Relaxed structures from a DFT study of Cr on W's site in free-standing monolayer 2H-WSe2

They can include metastable forms and reference structures, such as a clean host or a free molecule. Learned potentials proposed many of the starting structures, and made any amorphous part.

A slab (CrSe72W35, charge +2, net moment 2 μB), relaxed in r2SCAN+rVV10:
108
Lattice="19.7951 0 0 -9.8975 17.143 0 0 0 19" pbc="T T F"
Se 3.296 1.902 7.832
Se 6.599 1.905 7.833
Se 9.898 1.905 7.83
Se 13.197 1.905 7.833
Se 16.5 1.902 7.832
Se -1.647 4.769 7.824
Se 1.647 4.769 7.824
Se 4.949 4.762 7.833
Se 8.248 4.761 7.833
Se 11.547 4.762 7.833
Se 14.846 4.761 7.833
Se -3.3 7.619 7.834
Se 0 7.621 7.834
Se 3.3 7.619 7.833
Se 6.599 7.619 7.831
Se 9.898 7.619 7.832
Se 13.197 7.619 7.83
Se -4.949 10.476 7.833
Se -1.649 10.476 7.831
Se 1.649 10.476 7.832
Se 4.949 10.476 7.833
Se 8.248 10.475 7.833
Se 11.547 10.476 7.833
Se -6.592 13.332 7.825
Se -3.298 13.332 7.833
Se 0 13.333 7.831
Se 3.298 13.332 7.833
Se 6.592 13.332 7.825
Se 9.898 13.336 7.832
Se -4.944 16.185 7.824
Se -1.649 16.191 7.833
Se 1.65 16.191 7.833
Se 4.944 16.184 7.823
Se 0 1.864 7.883
Se -8.282 16.211 7.88
Se 8.282 16.211 7.881
W 6.595 -0.001 9.5
W 9.897 0.003 9.5
W 13.201 -0.001 9.5
W -1.659 2.88 9.5
W 1.659 2.879 9.5
W 4.945 2.855 9.5
W 8.25 2.855 9.5
W 11.545 2.855 9.5
W 14.85 2.855 9.5
W -3.297 5.711 9.5
W 0 5.712 9.5
W 3.297 5.712 9.5
W 6.598 5.716 9.5
W 9.897 5.715 9.5
W 13.197 5.716 9.5
W -1.65 8.573 9.5
W 1.651 8.573 9.5
W 4.951 8.57 9.5
W 8.247 8.57 9.5
W 11.549 8.57 9.5
W 14.844 8.57 9.5
W -6.599 11.431 9.5
W -3.298 11.427 9.5
W 0 11.429 9.5
W 3.298 11.426 9.5
W 6.599 11.431 9.5
W 9.898 11.432 9.5
W -8.235 14.269 9.5
W -4.95 14.286 9.5
W -1.647 14.285 9.5
W 1.647 14.285 9.5
W 4.95 14.287 9.5
W 8.235 14.268 9.5
Cr -9.896 17.14 9.5
W -6.576 17.14 9.5
W 6.574 17.139 9.5
Se 0 1.864 11.117
Se -8.282 16.211 11.119
Se 8.282 16.211 11.118
Se 3.296 1.902 11.168
Se 6.598 1.905 11.167
Se 9.898 1.905 11.17
Se 13.197 1.905 11.167
Se 16.5 1.902 11.167
Se -1.647 4.769 11.177
Se 1.647 4.769 11.176
Se 4.949 4.761 11.167
Se 8.248 4.761 11.167
Se 11.547 4.762 11.167
Se 14.846 4.761 11.167
Se -3.3 7.619 11.167
Se 0 7.621 11.166
Se 3.3 7.619 11.167
Se 6.599 7.619 11.169
Se 9.898 7.619 11.168
Se 13.197 7.619 11.17
Se -4.949 10.476 11.167
Se -1.649 10.476 11.169
Se 1.649 10.476 11.169
Se 4.949 10.476 11.167
Se 8.248 10.476 11.167
Se 11.547 10.476 11.167
Se -6.592 13.332 11.175
Se -3.298 13.332 11.166
Se 0 13.333 11.169
Se 3.298 13.332 11.166
Se 6.592 13.332 11.175
Se 9.898 13.336 11.168
Se -4.944 16.185 11.175
Se -1.649 16.191 11.167
Se 1.65 16.191 11.166
Se 4.944 16.184 11.176

A slab (CrSe72W35, charge +2, net moment 4 μB), relaxed in r2SCAN+rVV10:
108
Lattice="19.7951 0 0 -9.8975 17.143 0 0 0 19" pbc="T T F"
Se 3.281 1.902 7.833
Se 6.593 1.907 7.837
Se 9.898 1.904 7.827
Se 13.202 1.907 7.837
Se 16.514 1.903 7.832
Se -1.655 4.807 7.822
Se 1.655 4.807 7.822
Se 4.948 4.763 7.833
Se 8.247 4.759 7.834
Se 11.549 4.759 7.834
Se 14.848 4.763 7.833
Se -3.301 7.632 7.831
Se 0 7.641 7.832
Se 3.301 7.633 7.832
Se 6.598 7.615 7.83
Se 9.898 7.61 7.831
Se 13.198 7.615 7.83
Se -4.947 10.473 7.831
Se -1.65 10.487 7.831
Se 1.65 10.487 7.831
Se 4.947 10.473 7.831
Se 8.242 10.46 7.833
Se 11.553 10.46 7.833
Se -6.578 13.315 7.808
Se -3.297 13.337 7.838
Se 0 13.338 7.828
Se 3.297 13.337 7.837
Se 6.578 13.315 7.808
Se 9.898 13.303 7.835
Se -4.947 16.183 7.822
Se -1.651 16.196 7.835
Se 1.652 16.195 7.835
Se 4.948 16.183 7.823
Se 0 1.961 7.859
Se -8.299 16.192 7.914
Se 8.3 16.192 7.914
W 6.587 0 9.5
W 9.898 0.008 9.5
W 13.208 0 9.5
Cr 0 0.154 9.5
W -1.658 2.924 9.5
W 1.657 2.926 9.5
W 4.931 2.854 9.5
W 8.253 2.852 9.5
W 11.543 2.852 9.5
W 14.864 2.854 9.5
W -3.305 5.729 9.5
W 0.001 5.736 9.5
W 3.305 5.729 9.5
W 6.595 5.714 9.5
W 9.898 5.71 9.5
W 13.2 5.715 9.5
W -1.651 8.587 9.5
W 1.651 8.587 9.5
W 4.952 8.572 9.5
W 8.247 8.559 9.5
W 11.549 8.559 9.5
W 14.843 8.572 9.5
W -6.593 11.427 9.5
W -3.3 11.429 9.5
W 0 11.438 9.5
W 3.301 11.429 9.5
W 6.594 11.427 9.5
W 9.898 11.404 9.5
W 8.213 14.195 9.5
W 11.583 14.195 9.5
W -4.96 14.285 9.5
W -1.642 14.29 9.5
W 1.643 14.29 9.5
W 4.96 14.284 9.5
W -6.565 17.138 9.5
W 6.567 17.14 9.5
Se 0 1.961 11.141
Se -8.299 16.192 11.085
Se 8.3 16.192 11.086
Se 3.281 1.902 11.166
Se 6.593 1.907 11.164
Se 9.898 1.904 11.173
Se 13.202 1.907 11.164
Se 16.514 1.903 11.167
Se -1.655 4.807 11.178
Se 1.655 4.807 11.178
Se 4.947 4.763 11.167
Se 8.247 4.759 11.166
Se 11.549 4.759 11.166
Se 14.848 4.763 11.167
Se -3.301 7.632 11.169
Se 0 7.641 11.168
Se 3.301 7.632 11.168
Se 6.598 7.615 11.17
Se 9.898 7.61 11.169
Se 13.198 7.615 11.17
Se -4.947 10.473 11.169
Se -1.65 10.487 11.17
Se 1.65 10.487 11.17
Se 4.947 10.473 11.169
Se 8.242 10.46 11.167
Se 11.553 10.46 11.167
Se -6.578 13.315 11.192
Se -3.297 13.337 11.163
Se 0 13.339 11.172
Se 3.297 13.337 11.163
Se 6.578 13.315 11.192
Se 9.898 13.303 11.165
Se -4.947 16.183 11.178
Se -1.651 16.196 11.166
Se 1.652 16.195 11.166
Se 4.948 16.183 11.177

A slab (CrSe72W35, charge +1, net moment 1 μB), relaxed in r2SCAN+rVV10:
108
Lattice="19.7951 0 0 -9.8975 17.143 0 0 0 19" pbc="T T F"
Se 3.3 1.906 7.832
Se 6.601 1.903 7.834
Se 9.896 1.904 7.833
Se 13.199 1.906 7.834
Se 16.506 1.899 7.837
Se -1.645 4.772 7.822
Se 1.649 4.765 7.828
Se 4.948 4.761 7.836
Se 8.248 4.763 7.834
Se 11.549 4.76 7.835
Se 14.847 4.759 7.835
Se -3.298 7.617 7.836
Se 0 7.62 7.835
Se 3.3 7.62 7.833
Se 6.6 7.618 7.834
Se 9.897 7.618 7.834
Se 13.197 7.62 7.832
Se -4.95 10.476 7.834
Se -1.65 10.478 7.833
Se 1.651 10.475 7.834
Se 4.948 10.474 7.833
Se 8.248 10.477 7.835
Se 11.549 10.474 7.834
Se -6.596 13.337 7.831
Se -3.297 13.332 7.834
Se -0.002 13.332 7.833
Se 3.298 13.333 7.835
Se 6.595 13.332 7.828
Se 9.896 13.332 7.832
Se -4.951 16.187 7.831
Se -1.65 16.192 7.834
Se 1.651 16.19 7.836
Se 4.942 16.181 7.822
Se -0.001 1.862 7.887
Se -8.285 16.212 7.877
Se 8.284 16.213 7.886
W 3.307 0.004 9.5
W 6.595 -0.001 9.5
W 9.898 0 9.5
W 13.204 0.001 9.5
W -1.654 2.889 9.5
W 1.662 2.871 9.5
W 4.951 2.854 9.501
W 8.249 2.858 9.5
W 11.545 2.853 9.5
W 14.853 2.853 9.5
W -3.296 5.708 9.5
W 0 5.711 9.5
W 3.297 5.717 9.5
W 6.598 5.713 9.5
W 9.899 5.713 9.5
W 13.199 5.718 9.5
W -4.949 8.57 9.5
W -1.649 8.576 9.5
W 1.65 8.57 9.5
W 4.951 8.57 9.5
W 8.248 8.572 9.5
W 11.546 8.569 9.5
W -6.599 11.432 9.5
W -3.3 11.427 9.5
W 0.001 11.428 9.5
W 3.3 11.428 9.5
W 6.595 11.429 9.5
W 9.901 11.428 9.5
W -4.946 14.284 9.5
W -1.649 14.287 9.5
W 1.646 14.283 9.5
W 4.951 14.287 9.5
W 8.243 14.268 9.5
W 11.547 14.277 9.5
Cr -9.883 17.134 9.5
W 6.568 17.13 9.5
Se -0.001 1.862 11.114
Se -8.285 16.212 11.124
Se 8.284 16.213 11.114
Se 3.3 1.906 11.169
Se 6.601 1.903 11.167
Se 9.897 1.903 11.168
Se 13.199 1.905 11.165
Se 16.506 1.898 11.163
Se -1.646 4.772 11.178
Se 1.649 4.765 11.172
Se 4.948 4.761 11.165
Se 8.249 4.763 11.167
Se 11.55 4.76 11.165
Se 14.846 4.759 11.165
Se -3.298 7.617 11.164
Se -0.001 7.62 11.165
Se 3.3 7.621 11.167
Se 6.601 7.618 11.167
Se 9.897 7.618 11.167
Se 13.197 7.62 11.168
Se -4.95 10.476 11.166
Se -1.65 10.478 11.167
Se 1.651 10.475 11.166
Se 4.948 10.474 11.167
Se 8.248 10.477 11.165
Se 11.549 10.474 11.166
Se -6.596 13.337 11.169
Se -3.297 13.332 11.166
Se -0.002 13.332 11.167
Se 3.298 13.333 11.165
Se 6.595 13.332 11.171
Se 9.896 13.332 11.169
Se -4.95 16.187 11.169
Se -1.65 16.192 11.166
Se 1.652 16.19 11.164
Se 4.942 16.181 11.177

A slab (CrSe72W35, charge +1, net moment 3 μB), relaxed in r2SCAN+rVV10:
108
Lattice="19.7951 0 0 -9.8975 17.143 0 0 0 19" pbc="T T F"
Se 3.296 1.89 7.834
Se 6.597 1.903 7.835
Se 9.894 1.906 7.832
Se 13.183 1.906 7.834
Se 16.474 1.917 7.837
Se -1.652 4.784 7.807
Se 1.642 4.756 7.827
Se 4.947 4.759 7.836
Se 8.244 4.761 7.834
Se 11.54 4.766 7.835
Se 14.839 4.773 7.834
Se -3.302 7.621 7.836
Se 0.005 7.618 7.838
Se 3.3 7.613 7.834
Se 6.596 7.62 7.833
Se 9.896 7.622 7.834
Se 13.194 7.621 7.832
Se -4.939 10.472 7.832
Se -1.642 10.471 7.832
Se 1.652 10.475 7.832
Se 4.955 10.478 7.834
Se 8.25 10.479 7.836
Se 11.548 10.478 7.835
Se -6.575 13.316 7.828
Se -3.287 13.327 7.835
Se 0.008 13.33 7.832
Se 3.303 13.329 7.838
Se 6.6 13.343 7.828
Se 9.908 13.343 7.834
Se -8.215 16.171 7.838
Se -4.922 16.179 7.828
Se -1.641 16.184 7.832
Se 1.647 16.192 7.836
Se 4.929 16.181 7.807
Se -0.023 1.844 7.914
Se 8.289 16.241 7.914
W 9.894 0.003 9.5
W 16.406 0.012 9.5
W 1.662 2.867 9.5
W 4.942 2.85 9.5
W 8.247 2.855 9.5
W 11.539 2.859 9.5
W 14.827 2.868 9.5
W 18.09 2.929 9.5
W -3.294 5.714 9.5
W -0.008 5.705 9.5
W 3.292 5.706 9.5
W 6.597 5.716 9.5
W 9.89 5.718 9.5
W 13.191 5.72 9.5
W -1.648 8.569 9.5
W 1.657 8.572 9.5
W 4.948 8.572 9.5
W 8.246 8.571 9.5
W 11.549 8.573 9.5
W 14.842 8.572 9.5
W -6.588 11.419 9.5
W -3.288 11.422 9.5
W 0.003 11.427 9.5
W 3.303 11.422 9.5
W 6.602 11.438 9.5
W 9.9 11.437 9.5
W -8.213 14.264 9.5
W -4.937 14.279 9.5
W -1.638 14.28 9.5
W 1.652 14.285 9.5
W 4.953 14.297 9.5
W 8.246 14.27 9.5
Cr -9.733 17.048 9.5
W -6.562 17.123 9.5
W -3.285 17.139 9.5
W 3.302 17.139 9.5
Se -0.023 1.844 11.085
Se 8.289 16.241 11.086
Se 3.296 1.89 11.166
Se 6.597 1.903 11.165
Se 9.894 1.906 11.169
Se 13.183 1.906 11.166
Se 16.474 1.917 11.163
Se -1.651 4.783 11.193
Se 1.642 4.756 11.172
Se 4.947 4.759 11.164
Se 8.244 4.761 11.166
Se 11.54 4.766 11.166
Se 14.839 4.773 11.166
Se -3.302 7.621 11.165
Se 0.005 7.618 11.162
Se 3.301 7.613 11.166
Se 6.596 7.62 11.167
Se 9.896 7.623 11.166
Se 13.194 7.621 11.169
Se -4.939 10.472 11.169
Se -1.642 10.471 11.169
Se 1.653 10.475 11.168
Se 4.955 10.478 11.166
Se 8.249 10.479 11.164
Se 11.548 10.478 11.165
Se -6.575 13.316 11.173
Se -3.287 13.327 11.166
Se 0.008 13.33 11.169
Se 3.303 13.329 11.162
Se 6.6 13.343 11.172
Se 9.908 13.343 11.166
Se -8.215 16.171 11.162
Se -4.922 16.179 11.173
Se -1.641 16.184 11.169
Se 1.647 16.192 11.165
Se 4.929 16.181 11.193

A slab (CrSe72W35), relaxed in r2SCAN+rVV10:
108
Lattice="19.7951 0 0 -9.8975 17.143 0 0 0 19" pbc="T T F"
Se 3.297 1.903 7.835
Se 6.598 1.904 7.837
Se 9.897 1.905 7.835
Se 13.198 1.904 7.835
Se 16.499 1.904 7.834
Se -1.645 4.764 7.83
Se 1.647 4.764 7.83
Se 4.948 4.762 7.837
Se 8.248 4.762 7.837
Se 11.548 4.762 7.836
Se 14.848 4.762 7.836
Se -3.299 7.618 7.836
Se 0 7.62 7.837
Se 3.3 7.618 7.837
Se 6.599 7.619 7.836
Se 9.898 7.619 7.836
Se 13.197 7.619 7.836
Se -4.949 10.477 7.836
Se -1.649 10.476 7.836
Se 1.65 10.476 7.835
Se 4.95 10.476 7.836
Se 8.248 10.477 7.836
Se 11.548 10.477 7.836
Se -6.595 13.335 7.83
Se -3.298 13.333 7.837
Se 0 13.333 7.835
Se 3.298 13.333 7.836
Se 6.595 13.335 7.829
Se 9.898 13.336 7.834
Se -4.949 16.186 7.83
Se -1.65 16.191 7.836
Se 1.65 16.191 7.835
Se 4.949 16.186 7.828
Se 0 1.858 7.884
Se -8.288 16.214 7.885
Se 8.289 16.214 7.884
Cr 0 0 9.5
W 3.313 0 9.501
W 9.898 0 9.5
W 16.482 0 9.499
W -1.656 2.869 9.5
W 1.657 2.869 9.501
W 4.948 2.856 9.501
W 8.248 2.856 9.501
W 11.547 2.856 9.5
W 14.848 2.856 9.5
W -3.296 5.713 9.5
W 0 5.713 9.501
W 3.296 5.713 9.501
W 6.598 5.714 9.501
W 9.898 5.714 9.501
W 13.198 5.715 9.5
W -4.949 8.571 9.501
W -1.65 8.572 9.501
W 1.651 8.572 9.501
W 4.95 8.571 9.501
W 8.248 8.572 9.501
W 11.548 8.572 9.501
W -6.598 11.432 9.501
W -3.299 11.428 9.501
W 0 11.429 9.501
W 3.299 11.428 9.5
W 6.598 11.432 9.5
W 9.898 11.43 9.501
W -8.241 14.273 9.5
W -4.949 14.286 9.501
W -1.648 14.286 9.501
W 1.649 14.286 9.5
W 4.95 14.286 9.499
W 8.241 14.273 9.5
W -3.302 17.141 9.501
W 3.303 17.141 9.499
Se 0 1.858 11.116
Se -8.289 16.214 11.116
Se 8.288 16.214 11.115
Se 3.297 1.903 11.167
Se 6.598 1.904 11.166
Se 9.898 1.904 11.166
Se 13.198 1.904 11.164
Se 16.498 1.903 11.165
Se -1.646 4.763 11.171
Se 1.646 4.764 11.172
Se 4.948 4.761 11.166
Se 8.248 4.761 11.166
Se 11.548 4.761 11.165
Se 14.848 4.761 11.165
Se -3.299 7.618 11.165
Se 0 7.62 11.165
Se 3.299 7.618 11.166
Se 6.599 7.619 11.166
Se 9.898 7.619 11.166
Se 13.197 7.619 11.166
Se -4.949 10.477 11.166
Se -1.649 10.476 11.166
Se 1.65 10.476 11.166
Se 4.95 10.477 11.165
Se 8.248 10.477 11.165
Se 11.548 10.477 11.165
Se -6.595 13.336 11.171
Se -3.298 13.333 11.165
Se 0.001 13.333 11.166
Se 3.299 13.333 11.164
Se 6.595 13.336 11.17
Se 9.897 13.336 11.166
Se -4.949 16.186 11.172
Se -1.65 16.191 11.165
Se 1.651 16.191 11.164
Se 4.949 16.186 11.17

A slab (CrSe72W35, net moment 2 μB), relaxed in r2SCAN+rVV10:
108
Lattice="19.7951 0 0 -9.8975 17.143 0 0 0 19" pbc="T T F"
Se 3.298 1.896 7.834
Se 6.599 1.902 7.834
Se 9.892 1.906 7.834
Se 13.184 1.907 7.835
Se 16.479 1.915 7.842
Se -1.65 4.785 7.806
Se 1.643 4.754 7.831
Se 4.945 4.758 7.839
Se 8.244 4.763 7.835
Se 11.541 4.765 7.836
Se 14.839 4.772 7.835
Se -3.3 7.62 7.837
Se 0.004 7.617 7.839
Se 3.3 7.616 7.834
Se 6.597 7.62 7.835
Se 9.895 7.622 7.835
Se 13.193 7.624 7.834
Se -4.942 10.473 7.833
Se -1.643 10.473 7.833
Se 1.654 10.474 7.834
Se 4.952 10.477 7.834
Se 8.249 10.482 7.838
Se 11.55 10.477 7.834
Se -6.58 13.321 7.833
Se -3.288 13.327 7.834
Se 0.006 13.33 7.833
Se 3.303 13.332 7.839
Se 6.602 13.343 7.83
Se 9.905 13.339 7.833
Se -8.22 16.175 7.836
Se -4.929 16.181 7.833
Se -1.643 16.186 7.833
Se 1.648 16.191 7.837
Se 4.928 16.18 7.806
Se -0.023 1.841 7.917
Se 8.291 16.242 7.916
W 9.896 0.001 9.5
W 16.404 0.004 9.5
W 4.948 2.848 9.5
W 1.664 2.863 9.5
W 8.245 2.858 9.5
W 11.538 2.858 9.5
W 14.829 2.867 9.5
W 18.096 2.934 9.5
W -3.294 5.713 9.5
W -0.008 5.704 9.5
W 3.291 5.712 9.5
W 6.596 5.715 9.5
W 9.893 5.717 9.5
W 13.192 5.722 9.5
W -4.95 8.572 9.5
W -1.648 8.572 9.5
W 1.655 8.571 9.5
W 4.949 8.572 9.5
W 8.246 8.573 9.5
W 11.545 8.574 9.5
W -6.59 11.42 9.5
W -3.291 11.424 9.5
W 0.005 11.426 9.5
W 3.303 11.424 9.5
W 6.596 11.437 9.5
W 9.905 11.434 9.5
W -8.225 14.272 9.5
W -4.933 14.277 9.5
W -1.641 14.282 9.5
W 1.65 14.285 9.5
W 4.954 14.298 9.5
W 8.251 14.271 9.5
Cr -9.734 17.048 9.5
W -6.575 17.13 9.5
W -3.287 17.14 9.5
W 3.303 17.14 9.5
Se -0.023 1.841 11.083
Se 8.291 16.242 11.084
Se 3.298 1.896 11.167
Se 6.599 1.902 11.166
Se 9.892 1.905 11.167
Se 13.184 1.907 11.165
Se 16.479 1.915 11.158
Se -1.651 4.785 11.194
Se 1.643 4.754 11.17
Se 4.945 4.758 11.162
Se 8.244 4.763 11.166
Se 11.542 4.765 11.164
Se 14.839 4.772 11.165
Se -3.3 7.62 11.163
Se 0.004 7.617 11.161
Se 3.3 7.616 11.166
Se 6.597 7.62 11.166
Se 9.895 7.622 11.165
Se 13.193 7.624 11.166
Se -4.942 10.473 11.167
Se -1.643 10.473 11.167
Se 1.654 10.474 11.166
Se 4.952 10.477 11.166
Se 8.249 10.482 11.162
Se 11.55 10.477 11.166
Se -6.58 13.321 11.167
Se -3.287 13.327 11.166
Se 0.006 13.33 11.167
Se 3.303 13.332 11.161
Se 6.602 13.343 11.17
Se 9.905 13.339 11.167
Se -8.22 16.175 11.164
Se -4.929 16.181 11.168
Se -1.643 16.186 11.167
Se 1.648 16.191 11.163
Se 4.928 16.18 11.194

A slab (CrSe72W35, charge +1, net moment 1 μB), relaxed in HSE06:
108
Lattice="19.7233 0 0 -9.8616 17.0809 0 0 0 19" pbc="T T F"
Se 3.295 1.902 7.836
Se 6.58 1.899 7.838
Se 9.862 1.898 7.835
Se 13.153 1.897 7.838
Se 4.935 4.749 7.839
Se 8.221 4.745 7.837
Se 11.508 4.743 7.84
Se 14.795 4.741 7.838
Se -1.64 4.78 7.815
Se 1.649 4.766 7.83
Se -3.29 7.596 7.841
Se 0.002 7.602 7.839
Se 3.29 7.598 7.835
Se 6.577 7.59 7.837
Se 9.863 7.588 7.837
Se 13.149 7.591 7.835
Se -4.932 10.438 7.837
Se -1.645 10.442 7.835
Se 1.641 10.439 7.837
Se 4.927 10.432 7.835
Se 8.216 10.433 7.839
Se 11.507 10.433 7.838
Se -6.57 13.283 7.834
Se -3.287 13.285 7.838
Se -0.004 13.284 7.835
Se 3.279 13.278 7.839
Se 6.558 13.269 7.829
Se 9.862 13.276 7.836
Se -4.927 16.129 7.834
Se -1.644 16.133 7.837
Se 1.639 16.132 7.841
Se 4.902 16.111 7.815
Se 0.005 1.893 7.892
Se 16.461 1.883 7.855
Se -8.241 16.145 7.865
Se 8.225 16.13 7.892
W 3.306 0.005 9.5
W 6.575 0.001 9.5
W 9.858 0.004 9.5
W 13.155 -0.001 9.5
W 4.937 2.848 9.5
W 8.223 2.848 9.5
W 11.507 2.84 9.5
W 14.801 2.842 9.5
W -1.636 2.926 9.5
W 1.673 2.884 9.5
W -3.283 5.689 9.5
W -0.003 5.7 9.5
W 3.29 5.705 9.5
W 6.578 5.694 9.5
W 9.863 5.693 9.5
W 13.155 5.695 9.5
W -1.644 8.549 9.5
W 1.648 8.544 9.5
W 4.932 8.54 9.5
W 8.22 8.537 9.5
W 11.507 8.535 9.5
W 14.787 8.541 9.5
W -6.575 11.386 9.5
W -3.288 11.386 9.5
W -0.003 11.389 9.5
W 3.286 11.382 9.5
W 6.566 11.379 9.5
W 9.863 11.381 9.5
W -4.931 14.234 9.5
W -1.643 14.235 9.5
W 1.636 14.23 9.5
W 4.924 14.233 9.5
W 8.2 14.19 9.5
W 11.51 14.215 9.5
W 6.509 17.034 9.5
Cr -9.831 17.063 9.5
Se 0.005 1.893 11.108
Se 16.461 1.883 11.145
Se -8.241 16.145 11.135
Se 8.225 16.13 11.108
Se 3.295 1.902 11.164
Se 6.58 1.899 11.163
Se 9.862 1.898 11.165
Se 13.153 1.897 11.162
Se 4.935 4.749 11.162
Se 8.221 4.745 11.164
Se 11.508 4.743 11.16
Se 14.795 4.741 11.162
Se -1.64 4.78 11.185
Se 1.649 4.766 11.171
Se -3.29 7.595 11.159
Se 0.002 7.602 11.161
Se 3.29 7.598 11.166
Se 6.577 7.59 11.163
Se 9.863 7.589 11.164
Se 13.149 7.59 11.165
Se -4.932 10.438 11.163
Se -1.645 10.442 11.165
Se 1.641 10.44 11.163
Se 4.927 10.432 11.166
Se 8.216 10.433 11.162
Se 11.507 10.433 11.163
Se -6.57 13.283 11.167
Se -3.287 13.285 11.162
Se -0.004 13.285 11.165
Se 3.279 13.279 11.161
Se 6.558 13.269 11.171
Se 9.862 13.276 11.164
Se -4.926 16.129 11.167
Se -1.644 16.133 11.163
Se 1.639 16.132 11.159
Se 4.902 16.111 11.185

A slab (CrSe72W35), relaxed in HSE06:
108
Lattice="19.7233 0 0 -9.8616 17.0809 0 0 0 19" pbc="T T F"
Se 3.286 1.896 7.842
Se 6.575 1.897 7.84
Se 9.861 1.898 7.838
Se 13.148 1.897 7.838
Se 16.438 1.897 7.84
Se 4.93 4.745 7.84
Se 8.218 4.744 7.84
Se 11.505 4.745 7.839
Se 14.792 4.746 7.838
Se -1.642 4.757 7.83
Se 1.642 4.756 7.831
Se -3.288 7.594 7.838
Se 0 7.596 7.839
Se 3.287 7.593 7.839
Se 6.574 7.591 7.839
Se 9.861 7.591 7.839
Se 13.148 7.592 7.838
Se -4.93 10.437 7.839
Se -1.643 10.439 7.838
Se 1.643 10.438 7.838
Se 4.929 10.437 7.838
Se 8.217 10.438 7.839
Se 11.506 10.438 7.84
Se -6.563 13.28 7.831
Se -3.283 13.283 7.84
Se 0 13.284 7.837
Se 3.284 13.283 7.839
Se 6.564 13.281 7.83
Se 9.863 13.287 7.841
Se -4.921 16.124 7.831
Se -1.642 16.131 7.839
Se 1.642 16.131 7.838
Se 4.922 16.125 7.829
Se 0.001 1.872 7.88
Se -8.238 16.143 7.88
Se 8.241 16.145 7.881
Cr 0.002 0 9.5
W 9.862 0 9.5
W 4.932 2.847 9.501
W 8.219 2.846 9.501
W 11.505 2.846 9.5
W 14.792 2.847 9.499
W -1.654 2.875 9.499
W 1.654 2.875 9.5
W -3.286 5.696 9.5
W -0.001 5.697 9.5
W 3.285 5.696 9.501
W 6.574 5.694 9.501
W 9.861 5.693 9.501
W 13.149 5.694 9.5
W -4.931 8.54 9.5
W -1.645 8.543 9.5
W 1.644 8.542 9.5
W 4.931 8.54 9.5
W 8.217 8.54 9.501
W 11.505 8.54 9.501
W -6.571 11.387 9.501
W -3.286 11.385 9.501
W 0 11.387 9.5
W 3.286 11.385 9.5
W 6.571 11.387 9.5
W 9.861 11.387 9.5
W -8.198 14.21 9.501
W -4.928 14.232 9.501
W -1.64 14.233 9.501
W 1.642 14.233 9.499
W 4.928 14.233 9.499
W 8.2 14.211 9.499
W -6.544 17.075 9.501
W -3.286 17.077 9.501
W 3.286 17.078 9.499
W 6.545 17.076 9.498
Se 0 1.873 11.119
Se -8.238 16.144 11.121
Se 8.241 16.145 11.117
Se 3.285 1.896 11.159
Se 6.575 1.897 11.162
Se 9.862 1.898 11.162
Se 13.149 1.897 11.16
Se 16.438 1.897 11.158
Se 4.93 4.745 11.162
Se 8.218 4.744 11.162
Se 11.505 4.744 11.161
Se 14.793 4.745 11.161
Se -1.643 4.756 11.169
Se 1.641 4.756 11.17
Se -3.288 7.593 11.162
Se 0 7.595 11.161
Se 3.287 7.593 11.162
Se 6.574 7.591 11.162
Se 9.861 7.591 11.162
Se 13.149 7.591 11.162
Se -4.929 10.437 11.162
Se -1.643 10.439 11.163
Se 1.643 10.439 11.162
Se 4.929 10.437 11.162
Se 8.216 10.438 11.161
Se 11.506 10.438 11.162
Se -6.563 13.28 11.171
Se -3.283 13.283 11.162
Se 0.001 13.284 11.163
Se 3.285 13.283 11.16
Se 6.564 13.281 11.169
Se 9.862 13.288 11.159
Se -4.921 16.124 11.171
Se -1.641 16.131 11.162
Se 1.642 16.131 11.161
Se 4.922 16.125 11.168
